Relaxed crystal structures

CaBe2P2 (P-3m1), relaxed in r2SCAN:
{"group": "P-3m1", "cell": {"a": 3.749, "c": 6.589}, "sites": [["Ca", "1a", 0, 0, 0], ["Be", "2d", "1/3", "2/3", 0.3773], ["P", "2d", "1/3", "2/3", 0.7161]]}

CaCuP (P63/mmc), relaxed in r2SCAN:
{"group": "P6_3/mmc", "cell": {"a": 4.009, "c": 7.89}, "sites": [["Ca", "2a", 0, 0, 0], ["Cu", "2c", "1/3", "2/3", 0.25], ["P", "2d", "1/3", "2/3", 0.75]]}

Ca2AuSb (Fm-3m), relaxed in r2SCAN:
{"group": "Fm-3m", "cell": {"a": 7.49}, "sites": [["Ca", "8c", 0.25, 0.25, 0.25], ["Au", "4a", 0, 0, 0], ["Sb", "4b", 0.5, 0.5, 0.5]]}

Ca2AuAs (Fm-3m), relaxed in r2SCAN:
{"group": "Fm-3m", "cell": {"a": 7.222}, "sites": [["Ca", "8c", 0.25, 0.25, 0.25], ["Au", "4a", 0, 0, 0], ["As", "4b", 0.5, 0.5, 0.5]]}

SrCaAuSb (F-43m), relaxed in r2SCAN:
{"group": "F-43m", "cell": {"a": 7.696}, "sites": [["Ca", "4c", 0.25, 0.25, 0.25], ["Sr", "4d", 0.75, 0.75, 0.75], ["Au", "4a", 0, 0, 0], ["Sb", "4b", 0.5, 0.5, 0.5]]}

Ca2PtTe (Fm-3m), relaxed in r2SCAN:
{"group": "Fm-3m", "cell": {"a": 7.364}, "sites": [["Ca", "8c", 0.25, 0.25, 0.25], ["Pt", "4a", 0, 0, 0], ["Te", "4b", 0.5, 0.5, 0.5]]}

CaPb3Te4 (Pm-3m), relaxed in r2SCAN:
{"group": "Pm-3m", "cell": {"a": 6.506}, "sites": [["Ca", "1a", 0, 0, 0], ["Pb", "3c", 0, 0.5, 0.5], ["Te", "1b", 0.5, 0.5, 0.5], ["Te", "3d", 0.5, 0, 0]]}

CaSn3Te4 (Pm-3m), relaxed in r2SCAN:
{"group": "Pm-3m", "cell": {"a": 6.376}, "sites": [["Ca", "1a", 0, 0, 0], ["Sn", "3c", 0, 0.5, 0.5], ["Te", "1b", 0.5, 0.5, 0.5], ["Te", "3d", 0.5, 0, 0]]}

SnTe (Fm-3m), relaxed in r2SCAN:
{"group": "Fm-3m", "cell": {"a": 6.378}, "sites": [["Sn", "4a", 0, 0, 0], ["Te", "4b", 0.5, 0.5, 0.5]]}

CaAgP (P-62m), relaxed in r2SCAN:
{"group": "P-62m", "cell": {"a": 7.027, "c": 4.182}, "sites": [["Ca", "3g", 0.5882, 0, 0.5], ["Ag", "3f", 0.2518, 0, 0], ["P", "1b", 0, 0, 0.5], ["P", "2c", "1/3", "2/3", 0]]}

SrCaPb2Te4 (P4/mmm), relaxed in r2SCAN:
{"group": "P4/mmm", "cell": {"a": 6.551, "c": 6.545}, "sites": [["Ca", "1a", 0, 0, 0], ["Sr", "1c", 0.5, 0.5, 0], ["Pb", "2e", 0, 0.5, 0.5], ["Te", "1b", 0, 0, 0.5], ["Te", "1d", 0.5, 0.5, 0.5], ["Te", "2f", 0, 0.5, 0]]}
